Relaxed structures from a DFT study of Si3N4 (P63/m); β-Si3N4-type structure, in uniaxial strain normal to (11-20)

They can include metastable forms, forms that only their symmetry keeps from distorting, and reference structures, such as a clean host or a free molecule. Many lattices were held, and may come from another functional.

The crystal (Si3N4), relaxed in r2SCAN with its uniaxial tensile strain held at 1.2% and no other strain:
{"group": "P2_1/m", "cell": {"a": 7.626, "b": 2.904, "c": 7.626, "beta": 119.41}, "sites": [["N", "2e", 0.1672, 0.75, 0.8328], ["N", "2e", 0.1678, 0.75, 0.1995], ["N", "2e", 0.2026, 0.25, 0.5309], ["N", "2e", 0.4678, 0.25, 0.1689], ["Si", "2e", 0.0928, 0.25, 0.2693], ["Si", "2e", 0.2716, 0.75, 0.6755], ["Si", "2e", 0.3233, 0.75, 0.0924]]}

The crystal (Si3N4), relaxed in r2SCAN with its uniaxial tensile strain held at 3% and no other strain:
{"group": "P2_1/m", "cell": {"a": 7.66, "b": 2.904, "c": 7.662, "beta": 118.52}, "sites": [["N", "2e", 0.0305, 0.25, 0.7048], ["N", "2e", 0.3021, 0.25, 0.3344], ["N", "2e", 0.3317, 0.75, 0.0331], ["N", "2e", 0.3324, 0.75, 0.6681], ["Si", "2e", 0.1756, 0.75, 0.7745], ["Si", "2e", 0.2307, 0.75, 0.4088], ["Si", "2e", 0.4093, 0.25, 0.1779]]}

The crystal (Si3N4), relaxed in r2SCAN with its uniaxial tensile strain held at 6% and no other strain:
{"group": "P2_1/m", "cell": {"a": 7.717, "b": 2.904, "c": 7.723, "beta": 117.07}, "sites": [["N", "2e", 0.0299, 0.25, 0.7078], ["N", "2e", 0.304, 0.25, 0.3375], ["N", "2e", 0.332, 0.75, 0.6695], ["N", "2e", 0.3327, 0.75, 0.0347], ["Si", "2e", 0.1757, 0.75, 0.7786], ["Si", "2e", 0.2306, 0.75, 0.4111], ["Si", "2e", 0.4117, 0.25, 0.1798]]}

The crystal (Si3N4), relaxed in r2SCAN with its uniaxial tensile strain held at 9% and no other strain:
{"group": "P2_1/m", "cell": {"a": 7.774, "b": 2.904, "c": 7.786, "beta": 115.63}, "sites": [["N", "2e", 0.0298, 0.25, 0.7102], ["N", "2e", 0.305, 0.25, 0.3397], ["N", "2e", 0.3322, 0.75, 0.6708], ["N", "2e", 0.3334, 0.75, 0.0359], ["Si", "2e", 0.176, 0.75, 0.7817], ["Si", "2e", 0.2303, 0.75, 0.4129], ["Si", "2e", 0.4132, 0.25, 0.1808]]}

The crystal (Si3N4), relaxed in r2SCAN with its uniaxial tensile strain held at 12% and no other strain:
{"group": "P2_1/m", "cell": {"a": 7.835, "b": 2.904, "c": 7.848, "beta": 114.22}, "sites": [["N", "2e", 0.1662, 0.25, 0.4631], ["N", "2e", 0.1672, 0.25, 0.8277], ["N", "2e", 0.195, 0.75, 0.159], ["N", "2e", 0.4702, 0.75, 0.7882], ["Si", "2e", 0.0861, 0.75, 0.3192], ["Si", "2e", 0.2699, 0.25, 0.0856], ["Si", "2e", 0.3242, 0.25, 0.7166]]}

The crystal (Si3N4), relaxed in r2SCAN with its uniaxial tensile strain held at 15% and no other strain:
{"group": "P2_1/m", "cell": {"a": 7.894, "b": 2.904, "c": 7.914, "beta": 112.84}, "sites": [["N", "2e", 0.1652, 0.25, 0.4617], ["N", "2e", 0.1665, 0.25, 0.8265], ["N", "2e", 0.1945, 0.75, 0.1573], ["N", "2e", 0.4692, 0.75, 0.7859], ["Si", "2e", 0.0857, 0.75, 0.3194], ["Si", "2e", 0.2702, 0.25, 0.0845], ["Si", "2e", 0.3238, 0.25, 0.7152]]}

The crystal (Si3N4), relaxed in r2SCAN with its uniaxial tensile strain held at 18% and no other strain:
{"group": "P2_1/m", "cell": {"a": 7.957, "b": 2.904, "c": 7.978, "beta": 111.47}, "sites": [["N", "2e", 0.1637, 0.25, 0.46], ["N", "2e", 0.1658, 0.25, 0.8251], ["N", "2e", 0.1946, 0.75, 0.1563], ["N", "2e", 0.4682, 0.75, 0.7844], ["Si", "2e", 0.0857, 0.75, 0.3203], ["Si", "2e", 0.2693, 0.25, 0.0829], ["Si", "2e", 0.3243, 0.25, 0.7153]]}

The crystal (Si3N4), relaxed in r2SCAN with its uniaxial tensile strain held at 24% and no other strain:
{"group": "P2_1/m", "cell": {"a": 8.09, "b": 2.904, "c": 8.107, "beta": 108.8}, "sites": [["N", "2e", 0.0354, 0.25, 0.7136], ["N", "2e", 0.32, 0.25, 0.3569], ["N", "2e", 0.3339, 0.75, 0.6742], ["N", "2e", 0.3496, 0.75, 0.0572], ["Si", "2e", 0.1637, 0.75, 0.7665], ["Si", "2e", 0.2594, 0.75, 0.4388], ["Si", "2e", 0.4165, 0.25, 0.1791]]}

The crystal (Si3N4), relaxed in r2SCAN with its uniaxial tensile strain held at 22.5% and no other strain:
{"group": "P2_1/m", "cell": {"a": 8.057, "b": 2.904, "c": 8.073, "beta": 109.46}, "sites": [["N", "2e", 0.1569, 0.25, 0.4509], ["N", "2e", 0.166, 0.25, 0.8252], ["N", "2e", 0.1872, 0.75, 0.1487], ["N", "2e", 0.4665, 0.75, 0.7865], ["Si", "2e", 0.0851, 0.75, 0.3216], ["Si", "2e", 0.2542, 0.25, 0.0703], ["Si", "2e", 0.3314, 0.25, 0.7256]]}

The crystal (Si3N4), relaxed in r2SCAN with its uniaxial tensile strain held at 21.75% and no other strain:
{"group": "P2_1/m", "cell": {"a": 8.041, "b": 2.904, "c": 8.057, "beta": 109.79}, "sites": [["N", "2e", 0.1586, 0.25, 0.4528], ["N", "2e", 0.1662, 0.25, 0.825], ["N", "2e", 0.1893, 0.75, 0.1507], ["N", "2e", 0.4666, 0.75, 0.7856], ["Si", "2e", 0.085, 0.75, 0.3213], ["Si", "2e", 0.2586, 0.25, 0.0741], ["Si", "2e", 0.3295, 0.25, 0.7228]]}

The crystal (Si3N4), relaxed in r2SCAN with its uniaxial tensile strain held at 21% and no other strain:
{"group": "P2_1/m", "cell": {"a": 8.027, "b": 2.904, "c": 8.038, "beta": 110.12}, "sites": [["N", "2e", 0.0329, 0.25, 0.7146], ["N", "2e", 0.3091, 0.25, 0.3478], ["N", "2e", 0.3343, 0.75, 0.675], ["N", "2e", 0.3395, 0.75, 0.0447], ["Si", "2e", 0.1718, 0.75, 0.7793], ["Si", "2e", 0.2388, 0.75, 0.4243], ["Si", "2e", 0.4139, 0.25, 0.1784]]}

The crystal (Si3N4), relaxed in r2SCAN with its uniaxial tensile strain held at 19.95% and no other strain:
{"group": "P2_1/m", "cell": {"a": 8.003, "b": 2.904, "c": 8.016, "beta": 110.59}, "sites": [["N", "2e", 0.0328, 0.25, 0.715], ["N", "2e", 0.3079, 0.25, 0.3463], ["N", "2e", 0.3345, 0.75, 0.6752], ["N", "2e", 0.338, 0.75, 0.0428], ["Si", "2e", 0.1734, 0.75, 0.7815], ["Si", "2e", 0.236, 0.75, 0.4219], ["Si", "2e", 0.4139, 0.25, 0.1788]]}

The crystal (Si3N4), relaxed in PBEsol with its uniaxial tensile strain held at 1.2% and no other strain:
{"group": "P2_1/m", "cell": {"a": 7.652, "b": 2.911, "c": 7.652, "beta": 119.41}, "sites": [["N", "2e", 0.1673, 0.25, 0.3329], ["N", "2e", 0.1692, 0.25, 0.9694], ["N", "2e", 0.1982, 0.75, 0.6683], ["N", "2e", 0.4707, 0.75, 0.2986], ["Si", "2e", 0.092, 0.75, 0.8248], ["Si", "2e", 0.2676, 0.25, 0.5925], ["Si", "2e", 0.3259, 0.25, 0.23]]}

The crystal (Si3N4), relaxed in PBEsol with its uniaxial tensile strain held at 3% and no other strain:
{"group": "P2_1/m", "cell": {"a": 7.686, "b": 2.911, "c": 7.687, "beta": 118.52}, "sites": [["N", "2e", 0.1678, 0.25, 0.332], ["N", "2e", 0.1683, 0.25, 0.9682], ["N", "2e", 0.1967, 0.75, 0.666], ["N", "2e", 0.471, 0.75, 0.2963], ["Si", "2e", 0.09, 0.75, 0.8231], ["Si", "2e", 0.2678, 0.25, 0.591], ["Si", "2e", 0.3256, 0.25, 0.2269]]}

The crystal (Si3N4), relaxed in PBEsol with its uniaxial tensile strain held at 6% and no other strain:
{"group": "P2_1/m", "cell": {"a": 7.742, "b": 2.911, "c": 7.749, "beta": 117.07}, "sites": [["N", "2e", 0.1671, 0.25, 0.4666], ["N", "2e", 0.168, 0.25, 0.8307], ["N", "2e", 0.195, 0.75, 0.1629], ["N", "2e", 0.4712, 0.75, 0.7931], ["Si", "2e", 0.0877, 0.75, 0.3212], ["Si", "2e", 0.2684, 0.25, 0.0888], ["Si", "2e", 0.325, 0.25, 0.7224]]}

The crystal (Si3N4), relaxed in PBEsol with its uniaxial tensile strain held at 9% and no other strain:
{"group": "P2_1/m", "cell": {"a": 7.803, "b": 2.911, "c": 7.809, "beta": 115.63}, "sites": [["N", "2e", 0.1667, 0.25, 0.9655], ["N", "2e", 0.1678, 0.25, 0.3292], ["N", "2e", 0.1947, 0.75, 0.6612], ["N", "2e", 0.4714, 0.75, 0.2909], ["Si", "2e", 0.0862, 0.75, 0.8202], ["Si", "2e", 0.269, 0.25, 0.587], ["Si", "2e", 0.3249, 0.25, 0.2194]]}

The crystal (Si3N4), relaxed in PBEsol with its uniaxial tensile strain held at 12% and no other strain:
{"group": "P2_1/m", "cell": {"a": 7.863, "b": 2.911, "c": 7.872, "beta": 114.22}, "sites": [["N", "2e", 0.1658, 0.25, 0.4641], ["N", "2e", 0.1674, 0.25, 0.8281], ["N", "2e", 0.1939, 0.75, 0.1592], ["N", "2e", 0.4709, 0.75, 0.7886], ["Si", "2e", 0.085, 0.75, 0.3198], ["Si", "2e", 0.2695, 0.25, 0.0858], ["Si", "2e", 0.3246, 0.25, 0.7172]]}

The crystal (Si3N4), relaxed in PBEsol with its uniaxial tensile strain held at 15% and no other strain:
{"group": "P2_1/m", "cell": {"a": 7.925, "b": 2.911, "c": 7.936, "beta": 112.84}, "sites": [["N", "2e", 0.1649, 0.25, 0.4631], ["N", "2e", 0.1664, 0.25, 0.8267], ["N", "2e", 0.1943, 0.75, 0.1583], ["N", "2e", 0.4701, 0.75, 0.7869], ["Si", "2e", 0.0848, 0.75, 0.3202], ["Si", "2e", 0.2698, 0.25, 0.0845], ["Si", "2e", 0.3244, 0.25, 0.7161]]}

The crystal (Si3N4), relaxed in PBEsol with its uniaxial tensile strain held at 18% and no other strain:
{"group": "P2_1/m", "cell": {"a": 7.993, "b": 2.911, "c": 7.996, "beta": 111.47}, "sites": [["N", "2e", 0.1632, 0.25, 0.9612], ["N", "2e", 0.1659, 0.25, 0.3257], ["N", "2e", 0.1941, 0.75, 0.657], ["N", "2e", 0.4686, 0.75, 0.2856], ["Si", "2e", 0.0844, 0.75, 0.8208], ["Si", "2e", 0.2698, 0.25, 0.5837], ["Si", "2e", 0.3244, 0.25, 0.216]]}

The crystal (Si3N4), relaxed in PBEsol with its uniaxial tensile strain held at 24% and no other strain:
{"group": "P2_1/m", "cell": {"a": 8.118, "b": 2.911, "c": 8.133, "beta": 108.8}, "sites": [["N", "2e", 0.1516, 0.25, 0.4469], ["N", "2e", 0.1655, 0.25, 0.8257], ["N", "2e", 0.182, 0.75, 0.1457], ["N", "2e", 0.4667, 0.75, 0.7894], ["Si", "2e", 0.0822, 0.75, 0.3221], ["Si", "2e", 0.2455, 0.25, 0.0647], ["Si", "2e", 0.3353, 0.25, 0.7326]]}

The crystal (Si3N4), relaxed in PBEsol with its uniaxial tensile strain held at 22.5% and no other strain:
{"group": "P2_1/m", "cell": {"a": 8.086, "b": 2.911, "c": 8.098, "beta": 109.46}, "sites": [["N", "2e", 0.157, 0.25, 0.9532], ["N", "2e", 0.165, 0.25, 0.3249], ["N", "2e", 0.1877, 0.75, 0.6503], ["N", "2e", 0.4673, 0.75, 0.2878], ["Si", "2e", 0.0838, 0.75, 0.8224], ["Si", "2e", 0.2562, 0.25, 0.5721], ["Si", "2e", 0.3306, 0.25, 0.2253]]}

The crystal (Si3N4), relaxed in PBEsol with its uniaxial tensile strain held at 21% and no other strain:
{"group": "P2_1/m", "cell": {"a": 8.054, "b": 2.911, "c": 8.064, "beta": 110.12}, "sites": [["N", "2e", 0.1606, 0.25, 0.9574], ["N", "2e", 0.165, 0.25, 0.3249], ["N", "2e", 0.1915, 0.75, 0.6538], ["N", "2e", 0.4677, 0.75, 0.2864], ["Si", "2e", 0.0848, 0.75, 0.8222], ["Si", "2e", 0.2631, 0.25, 0.5775], ["Si", "2e", 0.3274, 0.25, 0.2204]]}

The crystal (Si3N4), relaxed in PBEsol with its uniaxial tensile strain held at 21.75% and no other strain:
{"group": "P2_1/m", "cell": {"a": 8.075, "b": 2.911, "c": 8.076, "beta": 109.79}, "sites": [["N", "2e", 0.0334, 0.25, 0.7139], ["N", "2e", 0.3102, 0.25, 0.3478], ["N", "2e", 0.3358, 0.75, 0.6758], ["N", "2e", 0.3404, 0.75, 0.044], ["Si", "2e", 0.1718, 0.75, 0.7785], ["Si", "2e", 0.2406, 0.75, 0.4257], ["Si", "2e", 0.4153, 0.25, 0.1776]]}

The crystal (Si3N4), relaxed in PBEsol with its uniaxial tensile strain held at 21.39% and no other strain:
{"group": "P2_1/m", "cell": {"a": 8.066, "b": 2.911, "c": 8.07, "beta": 109.95}, "sites": [["N", "2e", 0.1527, 0.75, 0.1904], ["N", "2e", 0.1755, 0.75, 0.8357], ["N", "2e", 0.2141, 0.25, 0.5335], ["N", "2e", 0.457, 0.25, 0.1602], ["Si", "2e", 0.0751, 0.25, 0.2607], ["Si", "2e", 0.2793, 0.75, 0.6725], ["Si", "2e", 0.3225, 0.75, 0.0851]]}

The crystal (Si3N4), relaxed in PBEsol with its uniaxial tensile strain held at 20.1% and no other strain:
{"group": "P2_1/m", "cell": {"a": 8.037, "b": 2.911, "c": 8.043, "beta": 110.53}, "sites": [["N", "2e", 0.1619, 0.25, 0.9591], ["N", "2e", 0.165, 0.25, 0.325], ["N", "2e", 0.1925, 0.75, 0.6549], ["N", "2e", 0.468, 0.75, 0.2862], ["Si", "2e", 0.0852, 0.75, 0.8221], ["Si", "2e", 0.2655, 0.25, 0.5794], ["Si", "2e", 0.3263, 0.25, 0.2189]]}

The crystal (Si3N4), relaxed in RPBE with its uniaxial tensile strain held at 1.2% and no other strain:
{"group": "P2_1/m", "cell": {"a": 7.719, "b": 2.938, "c": 7.72, "beta": 119.41}, "sites": [["N", "2e", 0.0311, 0.25, 0.2032], ["N", "2e", 0.2998, 0.25, 0.8316], ["N", "2e", 0.3306, 0.75, 0.5323], ["N", "2e", 0.3328, 0.75, 0.1671], ["Si", "2e", 0.1757, 0.75, 0.2717], ["Si", "2e", 0.2305, 0.75, 0.9071], ["Si", "2e", 0.4075, 0.25, 0.6767]]}

The crystal (Si3N4), relaxed in RPBE with its uniaxial tensile strain held at 3% and no other strain:
{"group": "P2_1/m", "cell": {"a": 7.754, "b": 2.938, "c": 7.755, "beta": 118.52}, "sites": [["N", "2e", 0.1677, 0.25, 0.832], ["N", "2e", 0.1685, 0.25, 0.4667], ["N", "2e", 0.1987, 0.75, 0.1663], ["N", "2e", 0.4693, 0.75, 0.7947], ["Si", "2e", 0.0906, 0.75, 0.3218], ["Si", "2e", 0.2696, 0.25, 0.0915], ["Si", "2e", 0.3243, 0.25, 0.7254]]}

The crystal (Si3N4), relaxed in RPBE with its uniaxial tensile strain held at 6% and no other strain:
{"group": "P2_1/m", "cell": {"a": 7.811, "b": 2.938, "c": 7.817, "beta": 117.07}, "sites": [["N", "2e", 0.0303, 0.25, 0.7083], ["N", "2e", 0.3032, 0.25, 0.3368], ["N", "2e", 0.3321, 0.75, 0.6693], ["N", "2e", 0.3326, 0.75, 0.0348], ["Si", "2e", 0.1761, 0.75, 0.7786], ["Si", "2e", 0.2301, 0.75, 0.4107], ["Si", "2e", 0.4115, 0.25, 0.1798]]}

The crystal (Si3N4), relaxed in RPBE with its uniaxial tensile strain held at 9% and no other strain:
{"group": "P2_1/m", "cell": {"a": 7.872, "b": 2.938, "c": 7.879, "beta": 115.63}, "sites": [["N", "2e", 0.0301, 0.25, 0.7105], ["N", "2e", 0.3037, 0.25, 0.3385], ["N", "2e", 0.3324, 0.75, 0.6707], ["N", "2e", 0.333, 0.75, 0.0358], ["Si", "2e", 0.1761, 0.75, 0.7813], ["Si", "2e", 0.2297, 0.75, 0.4122], ["Si", "2e", 0.4129, 0.25, 0.1804]]}

The crystal (Si3N4), relaxed in RPBE with its uniaxial tensile strain held at 12% and no other strain:
{"group": "P2_1/m", "cell": {"a": 7.933, "b": 2.938, "c": 7.942, "beta": 114.22}, "sites": [["N", "2e", 0.0304, 0.25, 0.7127], ["N", "2e", 0.3045, 0.25, 0.3405], ["N", "2e", 0.3328, 0.75, 0.6719], ["N", "2e", 0.3339, 0.75, 0.0371], ["Si", "2e", 0.1762, 0.75, 0.783], ["Si", "2e", 0.2295, 0.75, 0.4135], ["Si", "2e", 0.4139, 0.25, 0.1806]]}

The crystal (Si3N4), relaxed in RPBE with its uniaxial tensile strain held at 15% and no other strain:
{"group": "P2_1/m", "cell": {"a": 7.996, "b": 2.938, "c": 8.006, "beta": 112.84}, "sites": [["N", "2e", 0.0312, 0.25, 0.7144], ["N", "2e", 0.3043, 0.25, 0.3415], ["N", "2e", 0.3336, 0.75, 0.6733], ["N", "2e", 0.3349, 0.75, 0.0384], ["Si", "2e", 0.1761, 0.75, 0.7838], ["Si", "2e", 0.2295, 0.75, 0.4148], ["Si", "2e", 0.414, 0.25, 0.1799]]}

The crystal (Si3N4), relaxed in RPBE with its uniaxial tensile strain held at 18% and no other strain:
{"group": "P2_1/m", "cell": {"a": 8.063, "b": 2.938, "c": 8.067, "beta": 111.47}, "sites": [["N", "2e", 0.0326, 0.25, 0.7158], ["N", "2e", 0.3046, 0.25, 0.3428], ["N", "2e", 0.334, 0.75, 0.6745], ["N", "2e", 0.3365, 0.75, 0.0405], ["Si", "2e", 0.1756, 0.75, 0.7832], ["Si", "2e", 0.2302, 0.75, 0.4159], ["Si", "2e", 0.4141, 0.25, 0.179]]}

The crystal (Si3N4), relaxed in RPBE with its uniaxial tensile strain held at 21% and no other strain, with forces of up to 0.15 eV/Å left:
{"group": "P2_1/m", "cell": {"a": 8.125, "b": 2.938, "c": 8.137, "beta": 110.12}, "sites": [["N", "2e", 0.0332, 0.25, 0.7144], ["N", "2e", 0.3091, 0.25, 0.3475], ["N", "2e", 0.3337, 0.75, 0.6746], ["N", "2e", 0.3412, 0.75, 0.0465], ["Si", "2e", 0.1708, 0.75, 0.7759], ["Si", "2e", 0.2394, 0.75, 0.4234], ["Si", "2e", 0.4144, 0.25, 0.1779]]}

The crystal (Si3N4), relaxed in RPBE with its uniaxial tensile strain held at 24% and no other strain, with forces of up to 0.11 eV/Å left:
{"group": "P2_1/m", "cell": {"a": 8.174, "b": 2.938, "c": 8.22, "beta": 108.8}, "sites": [["N", "2e", 0.0332, 0.25, 0.7086], ["N", "2e", 0.3232, 0.25, 0.3586], ["N", "2e", 0.3325, 0.75, 0.6717], ["N", "2e", 0.3531, 0.75, 0.0621], ["Si", "2e", 0.1588, 0.75, 0.7565], ["Si", "2e", 0.2649, 0.75, 0.4408], ["Si", "2e", 0.4178, 0.25, 0.1796]]}

The crystal (Si3N4), relaxed in RPBE with its uniaxial tensile strain held at 19.26% and no other strain:
{"group": "P2_1/m", "cell": {"a": 8.089, "b": 2.938, "c": 8.096, "beta": 110.9}, "sites": [["N", "2e", 0.0326, 0.25, 0.7148], ["N", "2e", 0.3065, 0.25, 0.345], ["N", "2e", 0.3342, 0.75, 0.6743], ["N", "2e", 0.3377, 0.75, 0.0425], ["Si", "2e", 0.1735, 0.75, 0.7802], ["Si", "2e", 0.2345, 0.75, 0.42], ["Si", "2e", 0.4135, 0.25, 0.1784]]}
